Relaxed point defects in HfSeO (P213)

Each is one defect in a periodic cell, named by the atoms that it adds and removes. Nearby atoms may have rearranged, and its site needn't be the most stable one. Unless it was free, the lattice is the bulk crystal's, which may come from another functional.

O in place of one Hf atom (Hf15O17Se16, charge +3, atomic moments summing to 0.7 μB), loosely relaxed in r2SCAN:
48
Lattice="5.8057 -5.8057 -5.8057 5.8057 5.8057 -5.8057 5.8057 -5.8057 5.8057" pbc="T T T"
O 12.279 -0.684 -10.24
O 9.717 -1.861 -8.043
O 12.636 -1.582 -8.038
Se 6.842 -1.905 -6.795
O 7.796 1.061 -6.826
Hf 9.268 -3.23 -6.558
Se 12.657 -2.15 -6.278
Hf 15.173 -3.616 -6.05
Hf 12.035 -5.219 -5.49
Hf 6.269 0.529 -5.458
O 10.529 -3.774 -5.001
Se 9.565 -0.815 -5.044
O 5.024 -3.538 -4.767
Se 7.824 -5.462 -4.043
Se 7.82 2.039 -3.982
O 12.494 -6.541 -3.859
Se 13.49 -3.681 -3.875
O 6.654 -0.922 -3.907
Hf 5.426 3.535 -3.613
Hf 10.972 -2.351 -3.513
Hf 11.329 -8.168 -3.328
Hf 5.181 -2.276 -3.314
Hf 8.113 -0.414 -2.57
Hf 14.101 -6.135 -2.539
O 9.252 -2.137 -2.318
Se 5.047 1.041 -2.176
Se 10.663 -4.842 -2.074
Se 4.96 -4.798 -2.027
O 3.511 -1.955 -2.009
Se 10.756 0.699 -2.001
O 9.779 -8.19 -1.915
Hf 8.606 -6.494 -1.687
Se 11.848 -1.223 -1.187
O 2.305 1.047 -1.07
Se 6.58 -1.899 -0.962
O 7.85 0.868 -0.944
O 7.784 -4.843 -0.809
Hf 9.106 -3.258 -0.551
Hf 3.438 -3.391 -0.486
Hf 6.217 -5.22 0.498
O 10.803 -3.605 0.636
Se 9.506 -0.818 0.729
Se 3.832 -0.913 0.83
Se 9.643 -6.538 0.86
O 4.953 -3.66 0.942
Se 7.84 -3.658 1.901
O 6.647 -6.58 1.96
Hf 8.26 -6.032 3.28

O in place of one Hf atom (Hf15O17Se16, charge +1, atomic moments summing to 0.7 μB), loosely relaxed in r2SCAN:
48
Lattice="5.8057 -5.8057 -5.8057 5.8057 5.8057 -5.8057 5.8057 -5.8057 5.8057" pbc="T T T"
O 12.618 -1.034 -9.314
O 9.701 -2.073 -7.947
Se 10.7 0.829 -7.759
Se 6.821 -2.021 -6.694
O 8.024 0.839 -6.734
O 8.105 -4.772 -6.579
Se 12.676 -2.128 -6.555
Hf 9.362 -3.325 -6.36
Hf 15.212 -3.646 -6.205
Hf 6.432 0.528 -5.485
Hf 12.141 -5.428 -5.347
O 5.14 -4.566 -5.083
O 5.034 1.973 -4.985
O 10.749 -3.88 -4.895
Se 9.738 -0.994 -4.947
Se 9.665 -6.766 -4.781
O 6.844 -0.757 -3.879
Se 7.941 1.956 -3.858
O 12.54 -6.806 -3.813
Se 6.166 -4.091 -3.76
Se 13.687 -3.964 -3.827
O 12.523 -0.922 -3.76
Hf 11.27 -2.53 -3.374
Hf 5.554 3.297 -3.388
Hf 5.228 -1.662 -3.072
Hf 14.088 -6.363 -2.507
Hf 8.427 -0.454 -2.531
Hf 8.355 -6.516 -2.351
O 9.557 -2.188 -2.203
Hf 2.205 -0.31 -2.189
Se 10.766 -4.985 -2.024
Se 5.096 0.871 -1.971
O 9.708 -8.014 -1.903
O 3.583 -1.877 -1.891
O 7.851 -4.959 -1.04
Se 6.811 -2.013 -0.981
O 7.98 0.737 -0.883
Se 12.436 -2.03 -0.841
Hf 9.271 -3.439 -0.562
Hf 3.365 -3.273 -0.397
Hf 6.354 -5.447 0.436
O 5.039 -3.801 0.773
Se 9.67 -1.12 0.877
O 10.121 -8.05 0.978
Se 9.531 -6.288 1.017
Se 7.898 -3.862 1.898
Hf 5.391 -2.575 2.461
Se 5.038 -5.003 3.702

O in place of one Hf atom (Hf15O17Se16, charge +5, atomic moments summing to 0.7 μB), loosely relaxed in r2SCAN:
48
Lattice="5.8057 -5.8057 -5.8057 5.8057 5.8057 -5.8057 5.8057 -5.8057 5.8057" pbc="T T T"
O 12.498 -0.899 -10.331
Hf 8.295 -0.327 -8.281
O 9.676 -1.905 -8.069
O 12.557 -1.52 -8.005
Se 6.819 -1.926 -6.79
O 7.793 1.052 -6.817
Hf 9.187 -3.297 -6.603
Se 12.624 -2.173 -6.253
Hf 12.067 -5.249 -5.508
Hf 6.292 0.516 -5.442
O 10.475 -3.796 -5.048
Se 9.56 -0.843 -5.031
O 4.94 -3.566 -4.846
Se 7.953 -5.535 -4.101
O 12.61 -6.551 -3.885
Se 13.453 -3.66 -3.891
O 6.648 -0.957 -3.903
Se 7.839 2.01 -3.945
Hf 10.954 -2.448 -3.578
O 12.404 -0.812 -3.605
Hf 5.448 3.423 -3.556
Hf 11.329 -8.116 -3.339
Hf 5.187 -2.351 -3.347
Hf 8.115 -0.449 -2.577
O 9.441 -2.077 -2.224
Se 10.569 0.936 -2.204
Se 5.043 1.019 -2.191
Se 10.661 -4.854 -2.102
O 9.757 -8.007 -1.962
Se 4.957 -4.839 -2.047
O 3.52 -1.998 -2.043
Hf 8.529 -6.436 -1.677
O 2.236 0.886 -1.115
Se 6.624 -1.944 -0.992
O 7.885 0.833 -0.914
O 7.729 -4.829 -0.761
Se 11.574 -0.406 -0.591
Hf 3.457 -3.417 -0.493
Hf 9.116 -3.305 -0.545
Hf 9.29 -9.278 -0.335
Hf 6.197 -5.254 0.589
O 10.843 -3.623 0.61
Se 3.943 -0.927 0.728
Se 9.634 -0.88 0.667
Se 9.662 -6.548 0.831
O 4.98 -3.663 0.913
Se 7.858 -3.672 1.926
Hf 8.345 -6.091 3.171

O in place of one Hf atom (Hf15O17Se16, charge -1, atomic moments summing to 2.1 μB), loosely relaxed in r2SCAN:
48
Lattice="5.8057 -5.8057 -5.8057 5.8057 5.8057 -5.8057 5.8057 -5.8057 5.8057" pbc="T T T"
O 12.539 -1.143 -9.396
O 9.577 -2.036 -7.922
Se 10.629 0.897 -7.794
O 7.804 0.846 -6.701
Se 12.5 -2.055 -6.639
Hf 9.2 -3.409 -6.357
Hf 14.93 -3.389 -6.201
Hf 9.126 2.432 -6.239
Hf 12.06 -5.405 -5.404
Hf 6.225 0.373 -5.409
O 10.825 -3.823 -5.028
Se 9.656 -0.875 -4.923
O 8.41 -3.357 -4.506
O 6.662 -0.982 -3.863
Se 7.802 1.872 -3.859
O 12.479 -6.704 -3.823
Se 13.532 -3.873 -3.797
O 12.418 -0.885 -3.786
Se 7.179 -4.162 -3.609
Hf 11.084 -2.51 -3.425
Hf 5.152 -2.372 -3.364
Hf 5.395 3.273 -3.369
Hf 14.045 -6.294 -2.488
Hf 8.203 -0.511 -2.507
Hf 8.212 -6.429 -2.385
Se 10.611 -4.925 -2.052
O 9.47 -2.128 -2.13
Se 4.97 0.84 -2.053
O 9.574 -7.939 -2.027
O 3.621 -2.028 -1.991
Se 10.646 0.87 -1.992
O 2.187 0.937 -1.053
Se 12.509 -7.813 -0.985
Se 6.681 -2.027 -0.974
Se 12.436 -1.998 -0.991
O 7.788 -4.987 -0.884
O 7.845 0.788 -0.877
Hf 9.14 -3.416 -0.476
Hf 6.228 -5.385 0.447
O 10.755 -3.831 0.799
Se 9.669 -1.018 0.831
O 10.516 -9.381 0.938
Se 9.536 -6.639 0.884
O 4.93 -3.771 0.852
Se 3.764 -0.947 0.942
Se 7.757 -3.796 1.904
Hf 5.331 -2.458 2.443
Hf 8.19 -6.181 3.338

O in place of one Hf atom (Hf15O17Se16, charge -3, atomic moments summing to 0.7 μB), loosely relaxed in r2SCAN:
48
Lattice="5.8057 -5.8057 -5.8057 5.8057 5.8057 -5.8057 5.8057 -5.8057 5.8057" pbc="T T T"
O 12.547 -1.132 -9.376
O 9.581 -2.071 -7.89
Se 10.634 0.882 -7.812
O 7.825 0.778 -6.744
Se 12.504 -2.057 -6.627
Hf 9.216 -3.417 -6.33
Hf 9.058 2.435 -6.318
Hf 14.973 -3.429 -6.211
Hf 12.064 -5.421 -5.4
Hf 6.233 0.387 -5.439
O 10.835 -3.835 -4.994
Se 9.682 -0.913 -4.921
O 8.39 -3.367 -4.506
O 6.699 -0.948 -3.877
Se 7.764 1.889 -3.919
O 12.401 -6.728 -3.817
Se 13.551 -3.916 -3.837
O 12.434 -0.884 -3.785
Se 7.173 -4.143 -3.559
Hf 11.158 -2.507 -3.374
Hf 5.195 -2.337 -3.373
Hf 5.37 3.307 -3.399
Hf 14.033 -6.363 -2.553
Hf 8.28 -0.459 -2.519
Hf 8.199 -6.416 -2.365
O 9.507 -2.11 -2.114
O 9.546 -7.924 -2.023
Se 10.589 -4.915 -2.026
O 3.673 -2.021 -2.029
Se 4.97 0.838 -2.05
Se 10.645 0.903 -1.999
Se 12.493 -7.823 -0.998
Se 6.708 -1.998 -0.995
Se 12.489 -2.018 -0.976
O 2.204 0.942 -1.033
O 7.78 -4.97 -0.856
O 7.838 0.794 -0.893
Hf 9.13 -3.36 -0.436
Hf 6.203 -5.367 0.452
O 4.889 -3.755 0.783
O 10.732 -3.825 0.806
Se 9.545 -6.631 0.884
Se 9.613 -0.995 0.91
Se 3.742 -0.945 0.932
O 10.544 -9.361 0.959
Se 7.72 -3.819 1.919
Hf 5.271 -2.52 2.435
Hf 8.165 -6.208 3.384

O in place of one Hf atom (Hf15O17Se16, charge -5, atomic moments summing to 0.8 μB), loosely relaxed in r2SCAN:
48
Lattice="5.8057 -5.8057 -5.8057 5.8057 5.8057 -5.8057 5.8057 -5.8057 5.8057" pbc="T T T"
O 12.503 -1.104 -9.589
O 9.558 -2.083 -7.879
Se 10.467 0.804 -7.706
Se 12.556 -1.866 -6.773
O 7.745 0.78 -6.675
Hf 9.269 -3.449 -6.383
Hf 9.046 2.429 -6.292
Hf 12.114 -5.436 -5.408
Hf 6.19 0.362 -5.353
O 10.933 -3.818 -5.092
Se 9.715 -0.917 -4.898
Se 15.369 -6.756 -4.818
Se 8.491 -3.429 -3.89
Se 7.769 1.892 -3.885
O 12.378 -6.708 -3.76
Se 13.542 -3.894 -3.836
O 6.653 -0.97 -3.82
O 12.466 -0.889 -3.785
Hf 5.347 -2.663 -3.398
Hf 5.375 3.354 -3.394
O 6.637 -4.296 -3.279
Hf 11.163 -2.544 -3.326
Hf 7.9 -5.817 -2.729
Hf 13.986 -6.356 -2.479
Hf 2.469 -0.466 -2.466
Hf 8.315 -0.506 -2.517
O 9.576 -7.86 -2.056
O 3.801 -2.099 -2.074
Se 5.015 0.862 -2.077
Se 10.662 0.933 -2.026
Se 10.61 -4.909 -1.941
O 9.703 -1.925 -1.865
O 2.27 0.903 -1.069
Se 6.751 -1.986 -0.965
Se 12.574 -2.005 -0.992
Se 12.524 -7.872 -0.925
O 7.748 -4.807 -0.866
O 7.853 0.829 -0.924
Hf 9.141 -9.135 -0.523
Hf 9.143 -3.297 -0.389
Hf 6.226 -5.35 0.471
O 10.745 -3.776 0.841
O 4.899 -3.727 0.788
O 10.497 -9.422 0.853
Se 9.583 -6.677 0.911
Se 3.776 -0.921 0.902
Se 7.74 -3.825 1.95
Hf 5.232 -2.495 2.483

Se in place of one Hf atom (Hf15O16Se17, charge -2), loosely relaxed in r2SCAN:
48
Lattice="5.8057 -5.8057 -5.8057 5.8057 5.8057 -5.8057 5.8057 -5.8057 5.8057" pbc="T T T"
O 12.579 -1.086 -9.367
Hf 11.215 -2.448 -9.159
O 9.605 -2.022 -7.819
O 7.873 0.832 -6.698
Se 12.515 -1.997 -6.615
Hf 9.258 -3.322 -6.261
Hf 9.151 2.435 -6.286
Hf 14.892 -3.354 -6.221
Se 6.385 -4.746 -5.683
Hf 12.049 -5.393 -5.36
Hf 6.276 0.454 -5.406
O 10.746 -3.805 -4.904
O 4.965 2.01 -4.947
Se 9.649 -0.95 -4.849
Se 7.755 -3.869 -3.879
Se 7.813 1.916 -3.863
O 12.444 -6.689 -3.782
Se 13.556 -3.858 -3.834
O 6.67 -0.873 -3.8
O 12.464 -0.859 -3.761
Hf 11.117 -8.263 -3.343
Hf 11.193 -2.477 -3.301
Hf 5.343 -2.433 -3.347
Hf 14.088 -6.279 -2.518
Hf 8.244 -0.466 -2.473
Hf 8.222 -6.289 -2.416
O 9.544 -7.852 -2.009
Se 4.894 -4.89 -1.987
Se 10.659 -4.884 -1.965
O 9.549 -2.07 -2.048
O 3.791 -2.043 -2.042
Se 4.93 0.914 -1.984
Se 10.611 0.947 -2.017
Se 12.565 -7.726 -0.972
Se 12.579 -2.025 -0.977
O 7.816 -4.918 -0.856
Se 6.728 -1.981 -0.936
O 2.273 0.84 -0.937
O 7.818 0.841 -0.871
Hf 9.168 -3.341 -0.4
Hf 6.246 -5.351 0.451
O 4.941 -3.766 0.85
Se 9.618 -6.685 0.928
Se 3.809 -0.96 0.94
Se 9.615 -1 0.949
O 10.542 -9.457 0.956
Se 7.765 -3.833 1.977
Hf 8.266 -6.295 3.327

Se in place of one Hf atom (Hf15O16Se17, charge -4), loosely relaxed in r2SCAN:
48
Lattice="5.8057 -5.8057 -5.8057 5.8057 5.8057 -5.8057 5.8057 -5.8057 5.8057" pbc="T T T"
O 12.623 -1.666 -9.352
O 9.538 -2.053 -7.819
Se 10.636 0.952 -7.792
O 7.84 0.813 -6.759
Se 12.515 -1.945 -6.6
Hf 9.21 -3.345 -6.259
Hf 9.116 2.443 -6.315
Hf 6.255 0.423 -5.452
Hf 12.087 -5.383 -5.365
O 10.767 -3.815 -4.924
Se 9.69 -0.935 -4.886
Se 6.786 -5.372 -4.438
Se 7.862 -3.426 -3.885
Se 7.86 1.79 -3.941
O 12.421 -6.683 -3.771
Se 13.57 -3.851 -3.842
O 6.629 -0.796 -3.818
Hf 5.293 -2.343 -3.394
Hf 5.244 3.148 -3.352
Hf 11.221 -2.459 -3.338
Hf 14.05 -6.311 -2.524
Hf 8.142 -6.237 -2.546
Hf 8.315 -0.398 -2.497
O 9.522 -7.839 -2.082
O 3.752 -2.009 -2.053
Se 10.63 -4.882 -2.012
O 9.621 -2.001 -2.04
Se 4.974 0.873 -1.971
O 2.259 1.023 -1.108
Se 12.503 -7.781 -0.97
Se 12.573 -1.997 -0.977
Se 6.748 -1.928 -0.967
O 7.77 -4.875 -0.941
O 7.852 0.868 -0.872
Hf 9.127 -3.331 -0.489
Hf 9.157 -9.112 -0.44
Hf 6.243 -5.346 0.418
O 4.934 -3.761 0.805
O 10.722 -3.829 0.781
O 10.537 -9.287 0.933
Se 9.557 -6.598 0.901
Se 3.858 -0.961 0.884
Se 9.611 -1.004 0.957
Se 7.752 -3.793 1.899
O 6.642 -6.621 2.058
Hf 5.279 -2.5 2.458
Hf 8.232 -6.192 3.364
Se 4.853 -4.836 3.846

Se in place of one Hf atom (Hf15O16Se17, charge -6), loosely relaxed in r2SCAN:
48
Lattice="5.8057 -5.8057 -5.8057 5.8057 5.8057 -5.8057 5.8057 -5.8057 5.8057" pbc="T T T"
O 12.438 -1.488 -9.282
Se 10.707 0.863 -7.856
O 9.446 -2.143 -7.733
Se 6.879 3.756 -6.776
O 7.881 0.755 -6.733
O 13.659 -4.947 -6.638
Se 12.493 -2.018 -6.573
Hf 9.17 2.395 -6.368
Hf 14.912 -3.323 -6.278
Hf 8.934 -3.555 -6.013
Hf 6.212 0.488 -5.466
Hf 12.077 -5.38 -5.343
O 10.687 -3.872 -4.865
Se 9.736 -0.92 -4.906
Se 15.4 -6.779 -4.785
Se 7.166 -5.104 -4.76
O 6.519 -0.691 -3.859
Se 7.829 1.863 -3.947
Se 13.534 -3.865 -3.807
O 12.444 -0.844 -3.758
O 12.398 -6.688 -3.709
Hf 5.38 -2.448 -3.475
Se 8.037 -2.897 -3.41
Hf 11.189 -2.48 -3.301
Hf 5.148 3.166 -3.285
Hf 8.083 -6.303 -2.596
Hf 8.341 -0.426 -2.557
Hf 14.057 -6.392 -2.476
O 9.498 -7.807 -2.117
O 3.856 -2.098 -2.116
Se 10.614 -4.879 -2.019
Se 4.945 0.876 -1.898
O 9.904 -1.82 -1.814
O 2.201 0.992 -1.445
O 7.774 -4.955 -0.989
Se 12.445 -7.813 -0.908
Se 6.739 -1.868 -0.915
Hf 9.086 -3.273 -0.571
Hf 6.268 -5.387 0.385
O 4.948 -3.806 0.771
O 10.68 -3.784 0.78
Se 3.884 -1.05 0.847
O 10.436 -9.361 0.92
Se 9.575 -6.635 0.854
Se 7.755 -3.788 1.792
Hf 5.296 -2.532 2.429
Hf 8.297 -6.307 3.244
Se 4.841 -4.791 3.809

Se in place of one Hf atom (Hf15O16Se17, charge -1, atomic moments summing to 0.7 μB), loosely relaxed in r2SCAN:
48
Lattice="5.8057 -5.8057 -5.8057 5.8057 5.8057 -5.8057 5.8057 -5.8057 5.8057" pbc="T T T"
O 12.575 -1.069 -9.379
Hf 11.218 -2.451 -9.152
O 9.606 -2.016 -7.821
O 7.859 0.834 -6.696
Se 12.52 -1.993 -6.627
Hf 9.252 -3.309 -6.26
Hf 9.15 2.434 -6.273
Hf 14.895 -3.345 -6.237
Se 6.332 -4.935 -5.646
Hf 12.053 -5.378 -5.354
Hf 6.269 0.442 -5.385
O 10.744 -3.794 -4.903
O 4.971 2.011 -4.946
Se 9.647 -0.942 -4.848
Se 7.722 -3.878 -3.913
Se 7.813 1.916 -3.852
O 12.455 -6.681 -3.775
Se 13.574 -3.847 -3.834
O 6.67 -0.881 -3.785
Hf 11.137 -8.256 -3.353
Hf 11.191 -2.467 -3.309
Hf 5.335 -2.432 -3.341
Hf 14.088 -6.278 -2.505
Hf 8.239 -0.47 -2.46
Hf 8.233 -6.293 -2.42
O 9.542 -2.075 -2.055
O 9.557 -7.856 -2.02
Se 4.893 -4.884 -1.984
Se 10.67 -4.882 -1.969
O 3.777 -2.041 -2.037
Se 4.907 0.913 -1.97
Se 10.64 0.954 -2.014
Se 12.554 -7.772 -0.953
Se 12.564 -1.982 -0.961
O 7.828 -4.913 -0.868
Se 6.724 -1.982 -0.932
O 7.822 0.849 -0.872
O 2.195 0.882 -0.935
Hf 9.174 -3.345 -0.403
Hf 6.262 -5.343 0.447
O 10.61 -9.458 0.901
Se 9.623 -6.7 0.926
O 4.94 -3.769 0.857
Se 3.81 -0.95 0.934
Se 9.637 -0.971 0.95
O 6.666 -6.659 2.039
Se 7.778 -3.824 1.97
Hf 8.27 -6.283 3.316

Se in place of one Hf atom (Hf15O16Se17, charge -3, atomic moments summing to 0.7 μB), loosely relaxed in r2SCAN:
48
Lattice="5.8057 -5.8057 -5.8057 5.8057 5.8057 -5.8057 5.8057 -5.8057 5.8057" pbc="T T T"
O 12.557 -1.597 -9.289
O 9.532 -2.052 -7.821
O 7.879 0.813 -6.768
Se 6.773 3.814 -6.754
O 13.651 -4.925 -6.672
Se 12.519 -1.964 -6.564
Hf 9.212 -3.338 -6.267
Hf 9.144 2.427 -6.334
Hf 6.273 0.439 -5.457
Hf 12.08 -5.373 -5.364
O 10.75 -3.813 -4.919
Se 9.679 -0.933 -4.882
Se 6.813 -5.379 -4.588
Se 7.823 -3.46 -3.874
Se 7.856 1.839 -3.949
O 12.417 -6.693 -3.787
Se 13.566 -3.853 -3.832
O 6.645 -0.78 -3.823
Hf 5.289 -2.312 -3.399
Hf 5.215 3.138 -3.352
Hf 11.214 -2.455 -3.335
Hf 8.147 -6.286 -2.5
Hf 14.047 -6.309 -2.544
Hf 8.311 -0.372 -2.49
O 9.516 -7.823 -2.074
O 3.743 -2.021 -2.058
O 9.598 -2.007 -2.059
Se 4.903 -4.898 -2.045
Se 10.639 -4.879 -2.013
Se 4.96 0.867 -1.97
O 2.248 1.005 -1.06
Se 12.5 -7.773 -0.971
Se 6.746 -1.93 -0.978
O 7.786 -4.897 -0.935
Hf 9.131 -3.332 -0.488
Hf 9.154 -9.11 -0.412
Hf 6.26 -5.361 0.427
O 4.947 -3.77 0.784
O 10.723 -3.831 0.78
Se 9.563 -6.592 0.902
Se 3.844 -0.967 0.883
Se 9.615 -1 0.946
O 10.544 -9.292 0.951
Se 7.757 -3.797 1.912
O 6.644 -6.619 2.079
Hf 5.276 -2.504 2.449
Hf 8.234 -6.195 3.371
Se 4.851 -4.823 3.851

Se in place of one Hf atom (Hf15O16Se17, charge -5, atomic moments summing to 0.7 μB), loosely relaxed in r2SCAN:
48
Lattice="5.8057 -5.8057 -5.8057 5.8057 5.8057 -5.8057 5.8057 -5.8057 5.8057" pbc="T T T"
O 12.488 -1.447 -9.315
Se 10.702 0.874 -7.854
O 9.474 -2.142 -7.756
Se 6.833 3.795 -6.768
O 7.867 0.775 -6.743
O 13.67 -4.962 -6.647
Se 12.501 -2.039 -6.589
Hf 9.154 2.396 -6.353
Hf 14.953 -3.35 -6.234
Hf 8.997 -3.518 -6.092
Hf 6.221 0.494 -5.467
Hf 12.08 -5.38 -5.346
O 10.686 -3.866 -4.871
Se 9.701 -0.935 -4.913
Se 15.412 -6.786 -4.8
Se 7.251 -5.063 -4.706
Se 7.821 1.873 -3.941
Se 13.544 -3.867 -3.816
O 12.429 -0.853 -3.781
O 6.535 -0.677 -3.846
O 12.407 -6.692 -3.72
Se 7.93 -3.036 -3.459
Hf 5.324 -2.346 -3.423
Hf 11.181 -2.474 -3.317
Hf 5.207 3.182 -3.299
Hf 8.313 -0.422 -2.551
Hf 14.065 -6.381 -2.489
Hf 8.13 -6.35 -2.533
O 9.523 -7.837 -2.084
O 3.797 -2.073 -2.089
Se 10.614 -4.881 -2.02
O 9.803 -1.864 -1.889
Se 4.949 0.876 -1.907
O 2.199 1.009 -1.434
O 7.773 -4.966 -0.973
Se 12.464 -7.801 -0.917
Se 6.728 -1.878 -0.918
Hf 9.083 -3.296 -0.546
Hf 6.245 -5.392 0.377
Se 9.562 -6.624 0.848
O 4.931 -3.821 0.777
O 10.684 -3.787 0.786
Se 3.897 -1.066 0.859
O 10.508 -9.326 0.959
Se 7.741 -3.795 1.792
Hf 5.306 -2.543 2.435
Hf 8.262 -6.283 3.236
Se 4.848 -4.818 3.823

Se in place of one Hf atom (Hf15O16Se17, charge +1, atomic moments summing to 0.7 μB), loosely relaxed in r2SCAN:
48
Lattice="5.8057 -5.8057 -5.8057 5.8057 5.8057 -5.8057 5.8057 -5.8057 5.8057" pbc="T T T"
O 12.508 -1.042 -9.452
Hf 11.226 -2.519 -9.086
Hf 8.284 -0.369 -8.179
O 9.584 -1.999 -7.866
Se 12.532 -1.978 -6.656
Se 6.744 -1.939 -6.732
O 13.678 -4.959 -6.62
O 7.843 0.97 -6.644
Hf 9.168 -3.362 -6.316
Se 5.858 -5.73 -5.715
Hf 12.075 -5.316 -5.351
Hf 6.274 0.455 -5.331
O 5.001 2.055 -4.966
Se 9.663 -6.727 -4.869
O 10.719 -3.768 -4.95
Se 9.602 -0.919 -4.872
Se 7.72 -3.888 -3.909
O 12.588 -6.639 -3.788
Se 13.549 -3.77 -3.782
O 6.66 -0.903 -3.774
Se 7.843 1.929 -3.79
Hf 5.298 -2.456 -3.365
Hf 11.136 -2.439 -3.403
Hf 11.242 -8.168 -3.333
Hf 8.244 -6.316 -2.466
Hf 2.526 -0.38 -2.51
Hf 8.2 -0.481 -2.444
O 9.545 -2.069 -2.067
O 9.609 -7.869 -2.039
Se 10.698 -4.885 -2.021
O 3.742 -2.033 -2.001
Se 4.972 0.912 -1.977
Se 4.899 -4.873 -1.946
Se 10.668 0.902 -1.938
O 2.176 0.921 -1.051
Se 12.524 -1.933 -0.951
O 7.848 -4.952 -0.912
Se 6.733 -2.009 -0.917
Hf 9.182 -3.421 -0.485
Hf 9.106 -9.09 -0.397
Hf 3.451 -3.336 -0.376
Hf 6.299 -5.344 0.452
O 10.58 -9.455 0.9
Se 9.635 -6.658 0.914
Se 9.654 -0.964 0.913
O 4.982 -3.785 0.978
Se 7.851 -3.763 1.911
O 6.657 -6.612 2.055

Hf in place of one O atom (Hf17O15Se16, charge +2, atomic moments summing to 1.6 μB), loosely relaxed in r2SCAN:
48
Lattice="5.8057 -5.8057 -5.8057 5.8057 5.8057 -5.8057 5.8057 -5.8057 5.8057" pbc="T T T"
Hf 11.196 -2.451 -9.08
Hf 8.251 -0.534 -8.244
O 9.57 -2.07 -7.783
Se 10.68 0.865 -7.796
Se 12.488 -1.983 -6.693
O 7.871 0.825 -6.72
O 13.544 -4.729 -6.626
Hf 9.166 -3.402 -6.223
Hf 6.259 0.456 -5.494
Hf 12.076 -5.482 -5.371
Hf 6.265 -5.354 -5.356
O 10.784 -3.93 -5.053
O 4.959 -3.775 -4.952
O 5.018 1.922 -4.722
Se 9.601 -1.082 -4.578
Se 7.787 2.176 -4.009
O 6.563 -0.818 -3.922
O 6.661 -6.658 -3.78
Se 13.797 -4.011 -3.846
Se 7.787 -3.819 -3.831
Hf 11.698 -2.568 -3.83
O 12.432 -6.704 -3.75
Hf 11.081 -8.228 -3.363
Hf 5.384 -2.448 -3.399
Hf 7.807 0.079 -2.572
Hf 8.214 -6.217 -2.451
Hf 2.518 -0.414 -2.465
O 3.824 -2.04 -2.075
O 9.54 -7.779 -2.039
Se 10.531 -4.557 -2.007
Se 4.92 0.874 -1.987
Se 10.547 0.892 -1.968
Hf 9.853 -1.738 -1.786
Se 7.03 -2.009 -1.088
Se 12.492 -1.966 -1.076
Se 12.471 -7.788 -0.947
O 2.032 0.856 -0.855
O 7.697 -5.044 -0.832
Hf 3.385 -3.359 -0.534
Hf 9.157 -9.083 -0.415
Hf 9.083 -3.833 0.084
Hf 6.141 -5.354 0.451
O 4.906 -3.742 0.818
Se 9.622 -6.693 0.88
Se 9.636 -1.096 0.878
Se 3.822 -0.943 0.863
O 6.87 -6.599 1.931
Se 7.608 -3.821 2.161

Hf in place of one O atom (Hf17O15Se16, charge +4, atomic moments summing to 1.5 μB), relaxed in r2SCAN:
48
Lattice="5.8057 -5.8057 -5.8057 5.8057 5.8057 -5.8057 5.8057 -5.8057 5.8057" pbc="T T T"
O 12.462 -0.855 -9.586
Hf 11.194 -2.458 -9.077
Hf 8.242 -0.561 -8.227
O 9.573 -2.081 -7.775
Se 10.684 0.854 -7.808
Se 12.47 -1.98 -6.674
O 7.885 0.807 -6.714
O 13.527 -4.715 -6.606
Hf 9.159 -3.416 -6.223
Hf 6.271 0.453 -5.502
Hf 12.069 -5.503 -5.359
Hf 6.273 -5.341 -5.35
O 10.8 -3.922 -5.064
O 5.03 1.923 -4.731
Se 9.597 -1.088 -4.497
Se 7.802 2.188 -4.013
Hf 11.757 -2.557 -3.93
O 6.563 -0.817 -3.924
Se 13.804 -4.007 -3.825
Se 7.796 -3.816 -3.822
O 12.423 -6.705 -3.741
Hf 11.059 -8.221 -3.369
Hf 5.392 -2.453 -3.411
Hf 7.722 0.135 -2.568
Hf 8.2 -6.218 -2.463
Hf 2.536 -0.413 -2.466
O 3.836 -2.037 -2.085
O 9.53 -7.773 -2.039
Se 10.534 -4.514 -2.012
Se 4.939 0.863 -1.993
Se 10.519 0.857 -1.961
Hf 9.865 -1.759 -1.76
Se 7.112 -2.006 -1.085
Se 12.468 -1.96 -1.103
Se 12.457 -7.803 -0.942
O 2.038 0.852 -0.859
O 7.694 -5.049 -0.827
Hf 3.39 -3.366 -0.555
Hf 9.158 -9.071 -0.416
Hf 9.06 -3.905 0.134
Hf 6.121 -5.337 0.445
O 4.904 -3.73 0.807
O 10.755 -9.575 0.851
Se 9.628 -6.672 0.866
Se 9.639 -1.101 0.859
Se 3.81 -0.933 0.857
O 6.885 -6.584 1.913
Se 7.604 -3.809 2.178

Hf in place of one O atom (Hf17O15Se16, charge +6), loosely relaxed in r2SCAN:
48
Lattice="5.8057 -5.8057 -5.8057 5.8057 5.8057 -5.8057 5.8057 -5.8057 5.8057" pbc="T T T"
O 12.465 -0.876 -9.579
Hf 11.205 -2.467 -9.035
Hf 8.252 -0.567 -8.177
Se 10.712 0.85 -7.797
O 9.582 -2.092 -7.739
O 7.914 0.818 -6.693
O 13.532 -4.685 -6.574
Se 12.447 -1.961 -6.636
Hf 9.149 -3.428 -6.192
Hf 6.297 0.467 -5.503
Hf 12.085 -5.511 -5.333
Hf 6.289 -5.317 -5.32
O 10.819 -3.922 -5.061
O 5.063 1.928 -4.704
Se 9.588 -1.128 -4.344
Hf 11.814 -2.554 -3.998
Se 7.85 2.203 -4.005
O 6.563 -0.797 -3.918
Se 13.818 -4.002 -3.771
Se 7.779 -3.831 -3.831
O 12.432 -6.689 -3.71
Hf 11.05 -8.174 -3.355
Hf 5.417 -2.458 -3.413
Hf 7.649 0.198 -2.562
Hf 8.182 -6.197 -2.465
Hf 2.573 -0.398 -2.462
O 3.865 -2.024 -2.096
O 9.518 -7.739 -2.019
Se 10.491 -4.366 -2.01
Se 4.969 0.846 -1.97
Se 10.513 0.899 -1.97
Hf 10.036 -1.598 -1.591
Se 7.255 -2.007 -1.116
Se 12.516 -1.974 -1.089
Se 12.455 -7.795 -0.911
O 2.032 0.857 -0.875
O 7.692 -5.052 -0.799
Hf 3.435 -3.358 -0.561
Hf 9.151 -9.031 -0.398
Hf 9.065 -3.994 0.201
Hf 6.11 -5.315 0.468
O 4.919 -3.703 0.824
O 10.731 -9.568 0.857
Se 9.646 -6.63 0.854
Se 9.629 -1.094 0.909
Se 3.814 -0.905 0.854
O 6.912 -6.557 1.923
Se 7.609 -3.761 2.196
